Relaxed structures: Cmcm BaZnOS(110) on I4/mmm Ba4As2O(110)

3 cells of BaZnOS(110) on 2 of Ba4As2O(110), with [1-12] along [1-1-1]; the film is strained by +3.6% and −1.5% in the plane and −0.2% along its normal. The learned potential PET-MAD placed the film on the substrate, for up to three pairs of terminations. DFT then relaxed up to 6 Å on each side of the interface, with the rest of the substrate held and the rest of the film rigid, and the same atoms of each slab alone.

The interface (28 As, 86 Ba, 44 O, 30 S and 30 Zn atoms), relaxed in r2SCAN+rVV10:
218
Lattice="3.6318 8.6211 0 -10.8953 8.6211 0 0 0 57.6" pbc="T T F"
Ba -5.877 8.48 6.873
Ba 1.386 8.48 6.873
O -3.927 8.258 8.276
O 3.336 8.258 8.276
Ba -3.526 5.648 8.621
Ba -7.158 14.269 8.621
Ba 0.071 3.027 8.683
As -7.136 6.152 8.679
As 0.127 6.152 8.679
As -7.031 10.963 8.662
As 0.232 10.963 8.662
Ba -3.561 11.648 8.683
Ba -8.937 8.591 9.889
Ba -1.674 8.591 9.889
Ba -5.273 8.596 10.426
Ba 1.99 8.596 10.426
As 0.088 2.339 12.039
O -7.313 8.448 11.972
O -0.049 8.448 11.972
As -3.544 10.96 12.039
Ba -3.676 3.023 12.062
Ba -0.054 5.652 12.1
As -3.571 6.251 12.096
Ba -7.308 11.644 12.062
Ba -3.686 14.273 12.1
As -7.203 14.872 12.096
Ba -9.079 8.621 13.829
Ba -5.448 8.621 13.829
Ba -1.816 8.621 13.829
Ba 1.816 8.621 13.829
O 0 0 15.645
Ba 0 3.02 15.645
Ba -3.632 5.601 15.645
As -7.263 6.28 15.645
As 0 6.28 15.645
O -3.632 8.621 15.645
As -7.263 10.962 15.645
As 0 10.962 15.645
Ba -3.632 11.641 15.645
Ba -7.263 14.223 15.645
Ba -9.079 8.621 17.461
Ba -5.448 8.621 17.461
Ba -1.816 8.621 17.461
Ba 1.816 8.621 17.461
As 0 2.341 19.277
Ba -3.632 3.02 19.277
Ba 0 5.601 19.277
As -3.632 6.28 19.277
O -7.263 8.621 19.277
O 0 8.621 19.277
As -3.632 10.962 19.277
Ba -7.263 11.641 19.277
Ba -3.632 14.223 19.277
As -7.263 14.901 19.277
Ba -9.079 8.621 21.093
Ba -5.448 8.621 21.093
Ba -1.816 8.621 21.093
Ba 1.816 8.621 21.093
O 0 0 22.909
Ba 0 3.02 22.909
Ba -3.632 5.601 22.909
As -7.263 6.28 22.909
As 0 6.28 22.909
O -3.632 8.621 22.909
As -7.263 10.962 22.909
As 0 10.962 22.909
Ba -3.632 11.641 22.909
Ba -7.263 14.223 22.909
Ba -9.079 8.621 24.725
Ba -5.448 8.621 24.725
Ba -1.816 8.621 24.725
Ba 1.816 8.621 24.725
Ba -0.042 5.675 26.217
As 0.084 2.381 26.301
Ba -3.833 3.038 26.529
As -3.511 6.241 26.478
As -3.637 10.914 26.455
Ba -7.202 11.622 26.458
Ba -3.772 14.276 26.535
O -7.245 8.369 26.65
O -0.016 8.367 26.583
As -7.241 14.878 26.562
Ba 2.006 8.687 28.15
Ba -5.239 8.449 28.183
Ba -1.612 8.364 28.685
Ba -8.921 8.623 28.793
Ba 0.38 3.324 29.407
As -7.059 11.049 29.79
As -0.255 11.034 29.783
Ba -3.522 11.571 29.905
O -0.083 1.031 29.957
As -7.216 6.1 30.13
Ba -7.131 14.174 30.113
Ba -3.421 5.492 30.252
As 0.495 6.518 30.532
O -3.601 8.112 30.508
Ba 1.721 9.287 31.541
Ba -5.713 8.559 31.597
S -10.17 8.058 33.036
Ba -2.157 8.224 32.983
S -4.005 10.922 33.013
S -1.95 4.975 33.057
Ba -4.668 14.108 33.439
Ba 0.294 2.771 33.557
Ba -4.633 3.701 34.169
Ba 1.4 6.585 34.206
S -5.165 7.039 34.285
S -7.547 12.755 34.375
Ba -7.19 9.637 34.485
S 1.02 9.866 34.458
Zn -1.496 5.333 35.26
Zn -9.95 8.188 35.294
Zn -3.812 11.08 35.279
O -0.95 7.219 35.617
O 0.225 4.357 35.656
O -9.46 10.164 35.713
O -3.408 13.031 35.666
O -8.233 7.308 35.777
O -2.165 10.151 35.784
Zn -6.521 6.318 36.031
Zn -0.505 9.136 36.005
Zn -8.94 12.112 36.111
S -3.062 4.599 36.814
S 2.996 7.456 36.818
S -5.444 10.37 36.816
Ba -0.939 2.129 37.148
Ba -3.319 7.907 37.053
Ba -5.73 13.652 37.124
Ba 0.259 6.109 37.948
Ba -8.202 8.942 38.012
Ba -2.122 11.837 37.954
S -6.015 6.54 38.279
S 0.027 9.375 38.276
S -8.434 12.299 38.314
Zn -2.526 4.825 39.059
Zn -4.947 10.572 39.059
Zn -7.368 16.32 39.059
O 0.374 0.998 39.426
O -0.838 3.87 39.424
O -2.047 6.745 39.426
O -3.259 9.617 39.424
O -4.468 12.493 39.426
O -5.68 15.365 39.424
Zn 0.853 2.918 39.792
Zn -1.568 8.665 39.792
Zn -3.989 14.412 39.792
S -4.105 4.076 40.578
S 1.948 6.95 40.578
S -6.526 9.823 40.578
Ba -1.951 1.646 40.9
Ba -4.372 7.393 40.9
Ba -6.793 13.141 40.9
Ba -0.762 5.606 41.704
Ba -9.236 8.48 41.704
Ba -3.183 11.354 41.704
S -7.083 6.051 42.026
S -1.03 8.924 42.026
S -9.504 11.798 42.026
Zn -3.564 4.332 42.812
Zn 2.489 7.206 42.812
Zn -5.985 10.079 42.812
O -1.876 3.377 43.177
O -3.085 6.252 43.179
O -4.297 9.125 43.177
O 2.968 9.126 43.179
O -5.506 12 43.179
O -6.718 14.872 43.177
Zn -0.185 2.425 43.545
Zn -2.607 8.172 43.545
Zn -5.028 13.92 43.545
S 0.91 6.457 44.33
S -7.565 9.331 44.33
S -1.512 12.204 44.33
Ba -5.41 6.9 44.653
Ba 0.642 9.774 44.653
Ba -7.832 12.648 44.653
Ba -1.8 5.114 45.457
Ba -4.221 10.861 45.457
Ba -6.642 16.608 45.457
S 0.353 2.684 45.779
S -2.068 8.431 45.779
S -4.49 14.179 45.779
Zn -4.575 3.865 46.578
Zn 1.477 6.739 46.578
Zn -6.997 9.613 46.578
O -2.885 2.912 46.943
O -4.09 5.77 46.921
O 1.963 8.644 46.921
O -5.306 8.66 46.943
O -6.511 11.517 46.921
O -7.728 14.407 46.943
Zn -1.22 1.921 47.364
Zn -3.641 7.668 47.364
Zn -6.063 13.416 47.364
S -0.169 5.994 48.038
S -8.643 8.867 48.038
S -2.59 11.741 48.038
Ba -6.55 6.4 48.347
Ba -0.497 9.274 48.347
Ba -8.971 12.147 48.347
Ba -2.702 4.665 49.198
Ba -5.123 10.412 49.198
Ba -7.544 16.16 49.198
S -0.559 2.202 49.612
S -2.98 7.95 49.612
S -5.401 13.697 49.612
Zn 0.679 6.416 50.121
Zn -7.795 9.29 50.121
Zn -1.742 12.164 50.121
O -5.016 5.356 50.336
O 1.037 8.23 50.336
O -7.437 11.104 50.336
O 2.207 5.38 50.352
O -6.267 8.254 50.352
O -0.214 11.127 50.352
Zn -4.794 7.173 50.7
Zn 1.259 10.047 50.7
Zn -7.215 12.921 50.7

The strained slab of Cmcm BaZnOS(110) alone (30 Ba, 30 O, 30 S and 30 Zn atoms), relaxed in r2SCAN+rVV10:
120
Lattice="3.6318 8.6211 0 -10.8953 8.6211 0 0 0 30.72" pbc="T T F"
S -1.591 5.229 6.514
S -10.071 8.1 6.514
S -4.007 10.979 6.513
Ba 0.044 2.556 7.098
Ba -2.374 8.305 7.098
Ba -4.799 14.05 7.097
Ba -4.563 3.828 7.715
Ba 1.49 6.701 7.716
Ba -6.988 9.57 7.72
S -5.147 6.976 7.833
S 0.901 9.849 7.831
S -7.572 12.721 7.831
Zn -1.382 5.316 8.768
Zn -9.858 8.19 8.769
Zn -3.802 11.064 8.768
O -0.921 7.222 9.226
O -9.396 10.096 9.225
O -3.344 12.971 9.227
O 0.205 4.24 9.276
O -8.266 7.12 9.273
O -2.217 9.988 9.278
Zn -6.497 6.277 9.564
Zn -0.444 9.15 9.565
Zn -8.919 12.024 9.564
S -3.023 4.58 10.309
S 3.03 7.453 10.309
S -5.444 10.329 10.309
Ba -0.898 2.113 10.684
Ba -3.32 7.86 10.684
Ba -5.739 13.608 10.684
Ba 0.3 6.058 11.46
Ba -8.174 8.932 11.461
Ba -2.121 11.805 11.46
S -6.001 6.509 11.811
S 0.053 9.382 11.812
S -8.421 12.256 11.811
Zn -2.51 4.796 12.572
Zn -4.931 10.543 12.572
Zn -7.352 16.291 12.572
O 0.39 0.969 12.939
O -0.822 3.841 12.938
O -2.031 6.716 12.939
O -3.243 9.588 12.938
O -4.453 12.464 12.939
O -5.664 15.336 12.938
Zn 0.868 2.889 13.305
Zn -1.553 8.636 13.305
Zn -3.974 14.383 13.305
S -4.09 4.047 14.091
S 1.963 6.921 14.091
S -6.511 9.794 14.091
Ba -1.936 1.617 14.414
Ba -4.357 7.364 14.414
Ba -6.778 13.111 14.414
Ba -0.746 5.577 15.217
Ba -9.22 8.451 15.217
Ba -3.167 11.325 15.217
S -7.068 6.022 15.539
S -1.015 8.895 15.539
S -9.489 11.769 15.539
Zn -3.548 4.303 16.325
Zn 2.505 7.177 16.325
Zn -5.969 10.05 16.325
O -1.86 3.348 16.691
O -3.07 6.223 16.692
O -4.282 9.095 16.691
O 2.983 9.097 16.692
O -5.491 11.971 16.692
O -6.703 14.843 16.691
Zn -0.17 2.396 17.058
Zn -2.591 8.143 17.058
Zn -5.012 13.89 17.058
S 0.925 6.428 17.844
S -7.549 9.302 17.844
S -1.496 12.175 17.844
Ba -5.395 6.871 18.167
Ba 0.658 9.745 18.167
Ba -7.816 12.619 18.167
Ba -1.784 5.084 18.97
Ba -4.206 10.832 18.97
Ba -6.627 16.579 18.97
S 0.368 2.655 19.292
S -2.053 8.402 19.292
S -4.474 14.15 19.292
Zn -4.56 3.836 20.091
Zn 1.493 6.71 20.091
Zn -6.981 9.584 20.091
O -4.074 5.741 20.434
O 1.978 8.615 20.434
O -6.496 11.488 20.434
O -2.87 2.883 20.456
O -5.291 8.631 20.456
O -7.712 14.378 20.456
Zn -1.205 1.892 20.877
Zn -3.626 7.639 20.877
Zn -6.047 13.386 20.877
S -0.153 5.964 21.551
S -8.627 8.838 21.551
S -2.575 11.712 21.551
Ba -6.534 6.371 21.861
Ba -0.481 9.244 21.861
Ba -8.955 12.118 21.861
Ba -2.687 4.636 22.711
Ba -5.108 10.383 22.711
Ba -7.529 16.131 22.711
S -0.543 2.173 23.125
S -2.964 7.921 23.125
S -5.385 13.668 23.125
Zn 0.694 6.387 23.634
Zn -7.78 9.261 23.634
Zn -1.727 12.135 23.634
O -5 5.327 23.849
O 1.053 8.201 23.849
O -7.422 11.074 23.849
O 2.223 5.351 23.865
O -6.252 8.225 23.865
O -0.199 11.098 23.865
Zn -4.779 7.144 24.213
Zn 1.274 10.018 24.213
Zn -7.2 12.892 24.213
